Relaxed point defects in YZnAsO (P63mc)

Each is one defect in a periodic cell, named by the atoms that it adds and removes. Nearby atoms may have rearranged, and its site needn't be the most stable one. Unless it was free, the lattice is the bulk crystal's, which may come from another functional.

O in place of one Zn atom (As14O15Y14Zn13, charge -1, atomic moments summing to 0.6 μB), loosely relaxed in r2SCAN+rVV10:
56
Lattice="1.9615 10.1924 0 -7.8461 6.7949 0 -1.9615 3.3975 10.5018" pbc="T T T"
Zn -1.816 3.469 0.102
Zn -3.902 6.777 0.104
Zn -5.806 10.159 0.069
Zn -3.835 13.609 0.089
As 0.602 9.437 0.383
As 0.059 2.113 0.727
As -5.92 5.7 0.761
As -1.805 5.808 0.75
As -3.731 9.105 0.758
As -5.855 12.469 0.768
As -1.847 12.471 0.763
O -0.01 9.071 2.252
Y 0.007 4.497 2.782
Y -3.928 4.575 2.772
Y -5.818 7.932 2.768
Y -3.929 11.384 2.835
Y -5.937 14.806 2.849
Y -1.85 7.988 2.921
Y 0.016 11.253 2.882
O -1.951 3.461 3.268
O 0.036 6.647 3.349
O -3.901 6.809 3.28
O -5.88 10.192 3.271
O -2.063 10.306 3.346
O -3.884 13.617 3.297
O -5.728 17.073 3.343
Zn -1.964 3.427 5.26
Zn -3.926 6.84 5.276
Zn -5.929 10.174 5.277
Zn -1.99 10.212 5.335
Zn -7.832 13.527 5.337
Zn -3.907 13.61 5.294
Zn -5.817 17.009 5.326
As -3.92 4.58 6.015
As -1.943 7.929 6.031
As -3.984 11.333 6.025
As 0.019 11.335 5.982
As -5.885 14.733 6.029
As -5.86 7.957 6.117
As -7.858 11.287 6.132
Y -1.974 12.482 7.865
Y -3.928 9.078 8.094
Y -5.878 12.457 8.099
Y -7.84 15.845 8.068
Y -3.913 15.894 8.087
Y -1.992 5.578 8.167
Y -7.944 9.088 8.225
O -1.924 10.221 8.482
O -3.914 13.63 8.478
O -2.102 3.324 8.563
O -3.888 6.824 8.58
O -5.876 10.208 8.59
O -7.829 13.59 8.566
O -5.892 16.981 8.565
Zn -1.816 10.39 10.457
Zn -3.672 13.592 10.454

O in place of one Zn atom (As14O15Y14Zn13, charge -3, atomic moments summing to 0.6 μB), loosely relaxed in r2SCAN+rVV10:
56
Lattice="1.9615 10.1924 0 -7.8461 6.7949 0 -1.9615 3.3975 10.5018" pbc="T T T"
Zn 0.067 6.926 0.014
Zn -5.868 10.146 0.02
Zn -1.822 3.4 0.073
Zn -3.94 6.745 0.069
Zn -1.816 10.204 0.057
Zn -3.859 13.658 0.057
As 0.316 9.263 0.503
As 0.046 2.065 0.678
As -6.007 5.745 0.693
As -1.884 5.721 0.719
As -3.818 9.075 0.716
As -5.865 12.453 0.697
As -1.898 12.506 0.747
Y -0.026 4.412 2.737
Y -5.755 7.945 2.735
Y -3.937 4.567 2.765
Y -1.734 8.047 2.85
Y -3.98 11.438 2.789
Y -6.045 14.888 2.845
Y 0.032 11.101 2.858
O 0.033 6.526 3.25
O -5.864 10.193 3.245
O -1.979 3.427 3.26
O -3.874 6.794 3.269
O -2.178 10.344 3.267
O -3.908 13.65 3.276
O -5.618 17.139 3.322
O 0.01 9.059 3.542
Zn -7.814 13.578 5.235
Zn -1.946 3.414 5.254
Zn -3.895 6.833 5.265
Zn -5.861 10.204 5.261
Zn -1.949 10.205 5.256
Zn -3.903 13.62 5.272
Zn -5.825 17.019 5.296
As -3.91 4.57 6.013
As -1.933 7.935 6.041
As -7.815 11.32 6.036
As 0.022 11.344 6.017
As -3.917 11.357 6.044
As -5.862 14.74 6.049
As -5.838 7.969 6.089
Y -1.865 12.531 8.038
Y -7.826 15.87 8.049
Y -1.937 5.615 8.082
Y -7.898 9.131 8.124
Y -3.902 9.078 8.064
Y -5.838 12.477 8.071
Y -3.902 15.894 8.085
O -1.928 3.443 8.384
O -1.924 10.21 8.499
O -7.798 13.594 8.512
O -3.887 13.642 8.533
O -5.871 16.999 8.535
O -3.887 6.815 8.556
O -5.848 10.224 8.553

As in place of one O atom (As15O13Y14Zn14, charge -1), relaxed in r2SCAN+rVV10:
56
Lattice="1.9615 10.1924 0 -7.8461 6.7949 0 -1.9615 3.3975 10.5018" pbc="T T T"
Zn -5.887 10.132 0.026
Zn -1.906 10.23 0.047
Zn -3.966 13.597 0.021
Zn -1.948 3.421 0.056
Zn -3.902 6.791 0.066
Zn -0.019 6.759 0.063
Zn -5.881 16.989 0.144
As -3.854 9.084 0.741
As -5.885 12.387 0.739
As -1.989 12.507 0.742
As -0.004 2.28 0.784
As -5.854 5.648 0.759
As -1.962 5.657 0.838
As -0.001 9.019 0.764
Y -5.634 8.081 2.752
Y -3.914 11.326 2.814
Y -0.247 11.469 2.767
Y -5.881 14.428 2.757
Y -0.035 4.444 2.855
Y -3.967 4.608 2.861
Y -1.869 7.93 2.857
O -2.052 3.467 3.325
O -0.013 6.677 3.32
O -3.822 6.847 3.321
O -2.037 10.194 3.317
O -5.84 10.265 3.32
O -3.883 13.521 3.316
As -5.88 16.985 3.427
Zn -1.98 3.386 5.337
Zn -3.937 6.814 5.334
Zn -5.878 10.192 5.338
Zn -1.957 10.191 5.335
Zn -7.833 13.565 5.332
Zn -3.92 13.586 5.333
Zn -5.903 16.994 5.717
As -1.949 7.926 6.044
As -3.935 4.55 6.056
As -7.857 11.299 6.062
As -3.918 11.326 6.087
As -5.836 7.974 6.184
As -0.082 11.372 6.197
As -5.888 14.647 6.166
Y -1.972 5.657 8.108
Y -7.856 9.08 8.129
Y -3.943 9.061 8.119
Y -5.867 12.474 8.113
Y -7.867 15.834 8.079
Y -3.923 15.863 8.08
Y -1.956 12.444 8.162
O -7.86 13.561 8.546
O -5.904 16.976 8.546
O -1.964 3.437 8.615
O -3.902 6.791 8.569
O -1.975 10.146 8.579
O -5.869 10.227 8.581
O -3.892 13.613 8.566

As in place of one O atom (As15O13Y14Zn14, charge -2, atomic moments summing to 0.6 μB), loosely relaxed in r2SCAN+rVV10:
56
Lattice="1.9615 10.1924 0 -7.8461 6.7949 0 -1.9615 3.3975 10.5018" pbc="T T T"
Zn -1.951 3.422 0.034
Zn -5.881 10.147 0.048
Zn -1.888 10.231 0.043
Zn -3.947 13.601 0.009
Zn -0.012 6.746 0.062
Zn -3.915 6.791 0.068
Zn -5.892 16.985 0.148
As -5.86 5.645 0.74
As -3.846 9.087 0.707
As -5.866 12.402 0.738
As -1.979 12.495 0.739
As 0.003 2.289 0.761
As -1.972 5.66 0.811
As -0.006 9.003 0.761
Y -0.126 11.474 2.733
Y -0.08 4.496 2.839
Y -5.522 8.16 2.837
Y -5.9 14.427 2.792
Y -4.006 4.549 2.85
Y -1.986 8.019 2.9
Y -3.891 11.201 2.868
O -2.055 3.461 3.33
O -3.817 6.707 3.316
O -0.05 6.706 3.33
O -1.87 10.276 3.329
O -5.963 10.356 3.325
O -3.912 13.475 3.33
As -5.775 16.986 3.383
Zn -1.982 3.382 5.34
Zn -3.943 6.802 5.317
Zn -5.889 10.199 5.33
Zn -1.943 10.206 5.333
Zn -7.863 13.57 5.333
Zn -3.931 13.569 5.333
Zn -5.914 16.991 5.667
As -3.946 4.535 6.067
As -1.969 7.937 6.056
As -7.871 11.307 6.086
As -3.92 11.314 6.1
As -5.842 7.975 6.181
As -0.068 11.373 6.223
As -5.902 14.644 6.167
Y -1.975 5.656 8.112
Y -7.862 9.074 8.132
Y -3.95 9.062 8.127
Y -5.878 12.469 8.112
Y -7.867 15.835 8.082
Y -3.927 15.858 8.065
Y -1.958 12.441 8.164
O -3.912 6.786 8.546
O -5.894 16.965 8.53
O -1.975 3.439 8.61
O -1.976 10.144 8.574
O -5.875 10.227 8.577
O -7.866 13.565 8.562
O -3.894 13.611 8.559

As in place of one Y atom (As15O14Y13Zn14, charge -2), loosely relaxed in r2SCAN+rVV10:
56
Lattice="1.9615 10.1924 0 -7.8461 6.7949 0 -1.9615 3.3975 10.5018" pbc="T T T"
Zn -3.946 6.796 0.025
Zn -3.91 13.604 0.018
Zn -1.973 3.384 0.1
Zn -0.005 6.766 0.079
Zn -5.892 10.241 0.078
Zn -1.957 10.179 0.077
Zn -5.904 16.964 0.097
As 0.008 2.258 0.829
As -5.888 5.646 0.847
As -1.969 5.65 0.836
As -0.004 9.029 0.846
As -3.942 9.07 0.831
As -1.949 12.432 0.863
As -5.887 12.482 0.891
Y -3.914 4.517 2.838
Y -0.011 4.503 2.813
Y -1.967 7.887 2.829
Y -5.896 7.904 2.878
Y -3.932 11.308 2.851
Y -0.012 11.295 2.871
Y -5.888 14.698 2.897
O -1.958 3.381 3.316
O -3.922 6.784 3.275
O -1.984 10.141 3.269
O -5.914 10.165 3.328
O -3.912 13.598 3.296
O -5.893 16.976 3.344
O -0.044 6.732 3.365
Zn -1.98 3.35 5.315
Zn -3.978 6.796 5.28
Zn -5.884 10.123 5.342
Zn -1.949 10.187 5.268
Zn -3.893 13.579 5.298
Zn -7.879 13.563 5.378
Zn -5.888 16.998 5.386
As -3.908 4.535 6.02
As -1.997 7.916 6.024
As -3.932 11.317 5.982
As -0.023 11.309 6.036
As -5.888 14.685 5.984
As -5.895 7.895 6.103
As -7.857 11.256 6.067
Y -2.011 12.415 8.043
Y -7.827 15.912 8.034
Y -1.927 5.743 8.146
Y -3.93 9.065 8.077
Y -5.943 12.511 8.147
Y -3.895 15.833 8.091
As -8.015 10.137 8.321
O -2.204 3.517 8.571
O -3.9 6.81 8.603
O -1.974 10.194 8.578
O -5.504 10.423 8.606
O -3.906 13.573 8.568
O -7.887 13.739 8.575
O -5.857 16.443 8.662

As in place of one Y atom (As15O14Y13Zn14, charge -4), loosely relaxed in r2SCAN+rVV10:
56
Lattice="1.9615 10.1924 0 -7.8461 6.7949 0 -1.9615 3.3975 10.5018" pbc="T T T"
Zn -3.902 13.611 0.011
Zn -1.923 3.349 0.093
Zn -0.028 6.701 0.116
Zn -5.914 10.197 0.072
Zn -1.995 10.19 0.116
As -2.042 5.617 0.811
As -5.883 5.657 0.843
As 0.017 2.186 0.854
As -0.023 8.994 0.854
As -3.957 9.057 0.881
As -1.933 12.447 0.891
As -5.872 12.45 0.889
Y -0.006 4.475 2.808
Y -1.971 7.89 2.807
Y -3.925 11.303 2.824
Y -3.904 4.52 2.857
Y -5.888 7.896 2.874
Y 0.01 11.292 2.88
Y -5.919 14.707 2.857
O -3.92 6.798 3.249
O -3.94 13.642 3.241
O -0.049 6.709 3.309
O -5.94 10.147 3.324
O -1.944 10.138 3.26
O -1.924 3.374 3.353
O -5.901 16.964 3.351
Zn -3.965 6.818 5.249
Zn -5.916 10.126 5.349
Zn -1.888 10.151 5.263
Zn -7.859 13.496 5.328
Zn -3.909 13.593 5.252
Zn -1.962 3.344 5.392
Zn -5.915 17.02 5.404
As -3.917 11.301 5.801
As -3.934 4.551 5.907
As -5.897 14.68 5.946
As -1.968 7.879 5.991
As -5.877 7.896 6.089
As -7.844 11.249 6.133
As -0.048 11.318 6.126
Y -3.823 9.053 8.038
Y -7.772 15.824 8.046
Y -1.983 5.522 8.138
Y -5.929 12.473 8.112
Y -3.826 15.832 8.099
Y -2.376 12.256 8.188
O -3.863 6.811 8.6
O -1.866 10.002 8.609
O -7.898 13.665 8.593
O -4.085 13.7 8.601
As -7.72 9.992 8.66
O -4.429 11.006 8.732
O -1.101 13.939 8.693
O -5.813 16.422 8.663
Zn -5.833 10.288 10.265
Zn -0.02 13.515 10.309

As in place of one Y atom (As15O14Y13Zn14, charge -6), loosely relaxed in r2SCAN+rVV10:
56
Lattice="1.9615 10.1924 0 -7.8461 6.7949 0 -1.9615 3.3975 10.5018" pbc="T T T"
Zn -1.931 3.308 0.072
Zn -4.006 6.722 0.08
Zn -0.062 6.782 0.101
Zn -5.955 10.195 0.089
Zn -1.983 10.161 0.057
Zn -3.954 13.633 0.07
As 0.017 2.109 0.798
As 0.062 9.076 0.79
As -1.995 5.571 0.855
As -3.978 9.052 0.864
As -5.923 12.438 0.911
As -1.98 12.449 0.88
As -5.951 5.583 1.153
Y -1.976 7.934 2.696
Y -0.027 11.284 2.825
Y -3.946 4.486 2.883
Y -0.042 4.513 2.878
Y -5.914 7.885 2.912
Y -3.997 11.267 2.86
Y -5.92 14.728 2.901
O -3.859 6.792 3.227
O -0.065 6.85 3.214
O -1.969 3.31 3.319
O -5.977 10.156 3.341
O -1.981 10.157 3.267
O -3.976 13.503 3.331
O -5.991 17.007 3.376
Zn -3.93 6.768 5.199
Zn -0.124 6.885 5.204
Zn -1.939 10.183 5.274
Zn -3.992 13.556 5.326
Zn -2 3.328 5.372
Zn -5.966 17.019 5.413
Zn -6.067 10.141 5.472
As -3.992 4.519 5.92
As -5.873 7.844 5.938
As -3.999 11.26 5.862
As -7.981 11.452 5.878
As -2.061 7.944 6.046
As -5.96 14.693 5.983
As -0.081 11.318 6.155
Y -2.035 5.613 8.068
Y -5.887 12.374 8.115
Y -7.863 15.779 8.076
Y -3.954 15.955 8.095
Y -4.083 9.234 8.171
Y -2.301 12.308 8.191
As -7.026 9.795 8.514
O -3.93 6.795 8.585
O -1.883 10.01 8.617
O -7.938 13.604 8.598
O -4.008 13.829 8.566
O -0.738 13.846 8.59
O -5.941 16.465 8.713
O -4.167 11.266 8.866
Zn -9.311 10.081 10.037

As in place of one Y atom (As15O14Y13Zn14, charge -5, atomic moments summing to 0.6 μB), loosely relaxed in r2SCAN+rVV10:
56
Lattice="1.9615 10.1924 0 -7.8461 6.7949 0 -1.9615 3.3975 10.5018" pbc="T T T"
Zn -3.906 13.665 0.027
Zn -1.913 3.329 0.081
Zn -0.039 6.713 0.133
Zn -5.908 10.194 0.069
Zn -2 10.178 0.09
As 0.028 2.175 0.843
As -2.042 5.598 0.82
As 0.02 9.027 0.809
As -3.96 9.044 0.88
As -5.868 12.448 0.877
As -1.947 12.448 0.869
As -5.893 5.647 1.053
Y -0.016 4.496 2.842
Y -1.964 7.914 2.76
Y -3.947 11.266 2.843
Y -3.941 4.519 2.874
Y -5.891 7.875 2.897
Y 0.005 11.304 2.858
Y -5.876 14.721 2.855
O -0.043 6.784 3.22
O -1.944 3.346 3.338
O -3.87 6.815 3.262
O -1.938 10.149 3.263
O -5.945 10.158 3.344
O -3.954 13.519 3.272
O -5.953 17.002 3.372
Zn -3.954 6.818 5.249
Zn -0.035 6.78 5.215
Zn -1.88 10.155 5.269
Zn -3.938 13.549 5.272
Zn -1.982 3.339 5.377
Zn -5.966 10.121 5.379
Zn -5.939 17.029 5.414
As -3.935 11.257 5.836
As -3.967 4.541 5.896
As -5.911 14.687 5.944
As -1.975 7.892 6.015
As -7.887 11.35 5.974
As -5.881 7.88 6.071
As -0.06 11.329 6.169
Y -1.964 5.514 8.11
Y -3.862 9.081 8.074
Y -5.937 12.408 8.078
Y -7.776 15.811 8.07
Y -3.846 15.846 8.115
Y -2.373 12.253 8.208
O -3.859 6.799 8.587
As -7.598 9.961 8.642
O -1.871 9.982 8.624
O -7.879 13.643 8.585
O -4.091 13.711 8.577
O -1.041 13.924 8.664
O -5.827 16.458 8.678
O -4.369 11.052 8.786
Zn -9.688 10.104 10.249
Zn -5.874 10.238 10.322

As in place of one Zn atom (As15O14Y14Zn13, charge +3), loosely relaxed in r2SCAN+rVV10:
56
Lattice="1.9615 10.1924 0 -7.8461 6.7949 0 -1.9615 3.3975 10.5018" pbc="T T T"
Zn -2.013 3.42 0.02
Zn -3.891 6.803 0.039
Zn 0.003 6.772 0.045
Zn -2.002 10.293 0.045
Zn -3.994 13.525 0.049
As -7.835 6.796 0.069
Zn -5.798 10.168 0.058
As 0.003 2.233 0.732
As -5.892 5.648 0.75
As 0.018 9.106 0.741
As -1.948 5.652 0.861
As -3.857 9.031 0.86
As -5.928 12.417 0.868
As -1.972 12.524 0.857
Y -3.92 11.329 2.868
Y -3.861 4.495 2.969
Y 0.008 4.594 2.97
Y -5.85 7.944 2.951
Y -2.01 7.9 2.968
Y -0.027 11.341 2.951
Y -5.871 14.69 2.955
O -5.92 10.189 3.324
O -1.941 10.179 3.327
O -3.9 13.619 3.325
O -5.884 16.996 3.261
O -1.911 3.388 3.366
O -3.946 6.755 3.364
O -0.014 6.838 3.361
Zn -5.899 10.189 5.327
Zn -1.967 10.212 5.33
Zn -3.914 13.591 5.328
Zn -5.894 16.982 5.289
Zn -1.936 3.385 5.382
Zn -3.928 6.762 5.375
Zn -7.844 13.606 5.376
As -5.895 7.919 6.032
As -3.942 11.325 6.036
As -3.907 4.505 6.102
As -1.978 7.947 6.054
As -7.848 11.333 6.098
As 0.002 11.32 6.083
As -5.873 14.736 6.05
Y -1.962 5.776 8.022
Y -7.755 8.998 8.014
Y -2.067 12.408 8.012
Y -3.93 9.073 8.064
Y -5.897 12.461 8.071
Y -7.844 15.869 8.076
Y -3.927 15.85 8.069
O -3.921 6.823 8.543
O -5.873 10.181 8.559
O -1.978 10.193 8.564
O -7.837 13.615 8.574
O -3.945 13.591 8.565
O -5.874 16.976 8.568
O -1.948 3.392 8.751

As in place of one Zn atom (As15O14Y14Zn13, charge +1), loosely relaxed in r2SCAN+rVV10:
56
Lattice="1.9615 10.1924 0 -7.8461 6.7949 0 -1.9615 3.3975 10.5018" pbc="T T T"
As -0.06 0.1 0.031
Zn -1.944 3.416 0.074
Zn -3.936 6.795 0.069
Zn 0.011 6.817 0.07
Zn -5.875 10.161 0.072
Zn -1.949 10.242 0.074
Zn -3.963 13.579 0.07
As -5.918 5.672 0.828
As -1.958 5.682 0.832
As -3.89 9.057 0.818
As -5.904 12.432 0.828
As -1.951 12.508 0.825
As -0.018 9.069 0.93
As -0.004 2.336 1.003
Y -3.924 11.331 2.843
Y -3.91 4.514 2.922
Y -5.874 7.937 2.909
Y -1.992 7.926 2.923
Y -5.88 14.717 2.899
Y -0.002 4.566 2.951
Y -0.005 11.334 2.956
O -3.935 6.791 3.331
O -0.005 6.824 3.338
O -5.855 10.203 3.34
O -1.995 10.198 3.333
O -3.93 13.587 3.335
O -1.979 3.42 3.368
O -5.861 16.972 3.358
Zn -3.918 6.791 5.33
Zn -5.864 10.172 5.326
Zn -1.984 10.19 5.325
Zn -7.836 13.618 5.337
Zn -3.949 13.564 5.33
Zn -5.852 16.951 5.344
Zn -1.955 3.39 5.381
As -3.956 4.532 6.034
As -7.815 11.34 6.022
As 0.005 11.283 6.015
As -5.869 7.92 6.079
As -1.971 7.936 6.069
As -3.933 11.314 6.086
As -5.881 14.709 6.115
Y -1.957 5.657 7.966
Y -7.821 9.031 7.987
Y -1.964 12.441 7.973
Y -3.924 9.057 8.12
Y -5.883 12.449 8.119
Y -3.913 15.848 8.115
Y -7.85 15.853 8.111
O -1.921 3.341 8.265
O -3.877 6.777 8.583
O -5.889 10.186 8.576
O -1.957 10.215 8.581
O -7.879 13.56 8.582
O -3.883 13.583 8.585
O -5.886 16.982 8.576

As in place of one Zn atom (As15O14Y14Zn13, charge +2, atomic moments summing to 0.7 μB), relaxed in r2SCAN+rVV10:
56
Lattice="1.9615 10.1924 0 -7.8461 6.7949 0 -1.9615 3.3975 10.5018" pbc="T T T"
As -7.849 6.805 0.036
Zn 0.019 6.766 0.041
Zn -2 3.439 0.056
Zn -3.895 6.807 0.063
Zn -5.824 10.19 0.069
Zn -1.977 10.242 0.067
Zn -3.953 13.532 0.063
As -0.005 2.3 0.8
As -5.853 5.625 0.797
As -3.888 9.047 0.849
As -0.016 9.045 0.811
As -1.952 12.486 0.844
As -1.942 5.682 0.852
As -5.898 12.438 0.856
Y -3.879 4.499 2.925
Y -0.002 4.577 2.921
Y -5.858 7.947 2.917
Y -2.003 7.912 2.926
Y -3.921 11.326 2.86
Y -0.018 11.336 2.934
Y -5.875 14.694 2.92
O -3.945 6.766 3.343
O -0.009 6.825 3.343
O -5.91 10.197 3.327
O -1.954 10.187 3.329
O -3.905 13.605 3.329
O -5.882 16.994 3.292
O -1.934 3.392 3.366
Zn -3.927 6.773 5.347
Zn -5.9 10.185 5.326
Zn -1.972 10.207 5.328
Zn -7.841 13.601 5.348
Zn -3.92 13.588 5.329
Zn -5.888 16.977 5.309
Zn -1.946 3.391 5.376
As -5.889 7.918 6.049
As -1.974 7.942 6.049
As -3.921 4.518 6.091
As -7.846 11.335 6.088
As -3.946 11.324 6.051
As -0.002 11.318 6.078
As -5.877 14.727 6.068
Y -1.965 5.76 8.035
Y -7.772 9.009 8.028
Y -2.049 12.415 8.019
Y -3.933 9.071 8.078
Y -5.899 12.457 8.093
Y -3.92 15.849 8.092
Y -7.842 15.87 8.082
O -1.959 3.394 8.642
O -3.917 6.825 8.567
O -5.878 10.184 8.574
O -1.973 10.193 8.558
O -7.846 13.615 8.577
O -3.938 13.583 8.577
O -5.87 16.977 8.575

Y in place of one O atom (As14O13Y15Zn14, charge +1, atomic moments summing to 1.6 μB), loosely relaxed in r2SCAN+rVV10:
56
Lattice="1.9615 10.1924 0 -7.8461 6.7949 0 -1.9615 3.3975 10.5018" pbc="T T T"
Zn 1.955 10.199 0.016
Zn -1.813 3.382 0.105
Zn -4.018 6.683 0.138
Zn -0.028 6.933 0.134
Zn -5.922 10.028 0.082
Zn -1.787 10.244 0.087
As -3.779 9.034 0.577
As -5.935 12.366 0.59
As -2.008 12.6 0.577
As -1.945 5.668 0.752
As 0.021 2.132 1.075
As -6.017 5.693 1.059
As 0.122 9.14 1.069
Y -3.934 11.32 2.512
Y -0.102 4.394 2.849
Y -1.782 7.943 2.839
Y -5.289 8.284 2.835
Y -0.586 11.624 2.813
Y -3.993 4.69 2.865
Y -5.872 14.044 2.864
O -2.136 3.57 3.34
O -2.234 10.159 3.305
O -5.814 10.438 3.298
O -3.759 13.367 3.322
O -0.089 6.554 3.355
O -3.664 6.861 3.36
Y -5.913 16.975 3.415
Zn -1.971 3.428 5.341
Zn -2.087 10.168 5.295
Zn -5.861 10.291 5.286
Zn -3.848 13.478 5.315
Zn -3.872 6.801 5.359
Zn -0.045 6.773 5.354
As -0.04 11.298 5.818
As -5.885 7.968 5.874
As -5.852 14.666 5.9
As -3.945 4.546 6.067
As -1.95 7.957 6.127
As -7.849 11.303 6.081
As -3.945 11.295 6.23
Zn -5.89 16.961 6.284
Y -1.957 5.649 8.008
Y -1.954 12.45 8.015
Y -7.864 9.163 8.064
Y -5.864 12.437 8.122
Y -3.803 15.817 8.137
Y -3.93 9.077 8.186
Y -7.96 15.79 8.156
O -5.923 17.038 8.418
O -1.958 3.398 8.555
O -3.844 6.777 8.583
O -5.96 10.128 8.618
O -1.942 10.261 8.616
O -7.881 13.518 8.569
O -3.814 13.607 8.581
Zn -5.996 17.108 10.499

Y in place of one O atom (As14O13Y15Zn14, charge +3, atomic moments summing to 1.5 μB), loosely relaxed in r2SCAN+rVV10:
56
Lattice="1.9615 10.1924 0 -7.8461 6.7949 0 -1.9615 3.3975 10.5018" pbc="T T T"
Zn 1.944 10.186 0.014
Zn -4.054 13.717 0.006
Zn -1.824 3.394 0.11
Zn -4.019 6.686 0.136
Zn -0.023 6.924 0.131
Zn -5.915 10.008 0.073
Zn -1.784 10.222 0.069
As -3.777 9.037 0.607
As -5.938 12.338 0.603
As -2.028 12.592 0.59
As -1.95 5.678 0.764
As 0.011 2.111 1.096
As -6.029 5.707 1.102
As 0.134 9.137 1.134
Y -3.941 11.317 2.576
Y -0.58 11.635 2.686
Y -5.306 8.272 2.801
Y -5.881 14.006 2.817
Y -0.109 4.399 2.859
Y -3.973 4.687 2.884
Y -1.803 7.914 2.865
O -2.141 3.537 3.315
O -2.19 10.193 3.275
O -5.812 10.407 3.295
O -3.776 13.386 3.315
O -0.08 6.56 3.368
O -3.699 6.875 3.372
Y -5.883 16.981 3.561
Zn -1.968 3.435 5.326
Zn -2.069 10.183 5.273
Zn -5.87 10.274 5.285
Zn -3.852 13.484 5.314
Zn -3.868 6.821 5.384
Zn -0.045 6.773 5.377
As 0.001 11.291 5.712
As -5.849 14.711 5.828
As -5.907 7.953 5.857
As -3.942 4.552 6.042
As -1.949 7.977 6.125
As -7.847 11.307 6.072
As -3.95 11.29 6.191
Zn -5.902 16.969 6.393
Y -1.953 12.452 7.947
Y -1.954 5.644 7.987
Y -7.855 9.194 8.062
Y -5.857 12.431 8.11
Y -3.77 15.809 8.127
Y -3.924 9.085 8.176
Y -7.977 15.779 8.18
O -5.95 17.061 8.447
O -1.968 3.381 8.56
O -3.84 6.77 8.602
O -5.954 10.143 8.621
O -1.931 10.287 8.619
O -7.878 13.509 8.573
O -3.793 13.604 8.581

Y in place of one O atom (As14O13Y15Zn14, charge +5), loosely relaxed in r2SCAN+rVV10:
56
Lattice="1.9615 10.1924 0 -7.8461 6.7949 0 -1.9615 3.3975 10.5018" pbc="T T T"
Zn 1.912 10.196 0.017
Zn -1.837 3.4 0.09
Zn -3.957 6.712 0.119
Zn -0.021 6.912 0.122
Zn -5.911 9.98 0.055
Zn -1.766 10.221 0.067
Zn -4.058 13.682 0.055
As -3.756 9.065 0.633
As -2.032 12.576 0.592
As -5.944 12.296 0.654
As -1.934 5.67 0.773
As -6.003 5.728 1.039
As 0.006 2.114 1.102
As 0.14 9.126 1.166
Y -5.36 8.217 2.62
Y -0.536 11.646 2.625
Y -5.88 14.117 2.638
Y -3.928 11.313 2.713
Y -0.085 4.421 2.862
Y -3.968 4.674 2.853
Y -1.818 7.902 2.868
O -2.124 3.529 3.308
O -0.013 6.602 3.338
O -3.748 6.884 3.328
O -2.122 10.203 3.273
O -5.808 10.299 3.274
O -3.854 13.449 3.272
Y -5.905 16.975 3.996
Zn -1.959 3.463 5.307
Zn -3.862 6.808 5.328
Zn -0.057 6.768 5.339
Zn -5.883 10.23 5.263
Zn -2.049 10.171 5.261
Zn -3.88 13.51 5.268
As 0.039 11.294 5.715
As -5.945 7.897 5.799
As -5.874 14.759 5.797
As -3.952 4.541 6.011
As -1.956 7.972 6.109
As -7.829 11.309 6.064
As -3.955 11.294 6.115
Zn -5.908 16.972 6.644
Y -1.953 12.441 7.914
Y -1.954 5.645 7.955
Y -7.877 9.248 8.145
Y -5.846 12.426 8.09
Y -3.706 15.769 8.148
Y -3.916 9.09 8.164
Y -8.022 15.752 8.226
O -6.021 17.111 8.55
O -2.008 3.397 8.562
O -3.83 6.773 8.587
O -5.931 10.17 8.61
O -1.949 10.282 8.618
O -7.872 13.502 8.575
O -3.786 13.573 8.581

Y in place of one O atom (As14O13Y15Zn14, charge -1, atomic moments summing to 1.6 μB), loosely relaxed in r2SCAN+rVV10:
56
Lattice="1.9615 10.1924 0 -7.8461 6.7949 0 -1.9615 3.3975 10.5018" pbc="T T T"
Zn 1.915 10.226 0.007
Zn -1.856 3.401 0.108
Zn -4.023 6.668 0.075
Zn -0.041 6.984 0.145
Zn -5.962 10.055 0.113
Zn -1.846 10.231 0.076
Zn -4.064 13.713 0.052
As -3.837 9.005 0.622
As -5.982 12.39 0.635
As -2.039 12.592 0.571
As -1.955 5.693 0.762
As -6.031 5.725 0.962
As -0.037 2.142 1.069
As 0.09 9.21 1.095
Y -3.996 11.303 2.504
Y -0.104 4.37 2.908
Y -4.104 4.745 2.897
Y -1.764 7.972 2.875
Y -5.409 8.186 2.901
Y -0.741 11.762 2.886
Y -5.838 14.155 2.909
O -2.283 10.164 3.349
O -5.817 10.377 3.34
O -2.194 3.683 3.377
O -0.047 6.569 3.359
O -3.622 6.927 3.385
O -3.771 13.29 3.377
Y -6.187 17.128 3.573
Zn -4.113 15.94 4.816
Zn -5.891 10.227 5.321
Zn -2.023 10.238 5.341
Zn -7.839 13.561 5.347
Zn -2.045 3.417 5.369
Zn -3.819 6.96 5.406
Zn -3.966 13.395 5.387
As 0.057 11.287 5.902
As -5.987 7.931 6.008
As -4.016 4.612 6.083
As -7.886 11.304 6.081
As -5.91 14.767 6.075
As -1.873 7.994 6.156
As -3.97 11.233 6.271
Y -7.905 9.054 8.006
Y -1.985 12.474 8.013
Y -1.979 5.678 8.063
Y -5.908 12.442 8.126
Y -7.873 15.896 8.112
Y -3.96 15.889 8.136
Y -3.94 9.071 8.2
O -1.995 3.41 8.543
O -5.953 17.058 8.54
O -3.883 6.797 8.587
O -5.973 10.109 8.571
O -1.937 10.308 8.631
O -7.896 13.539 8.595
O -3.881 13.614 8.577
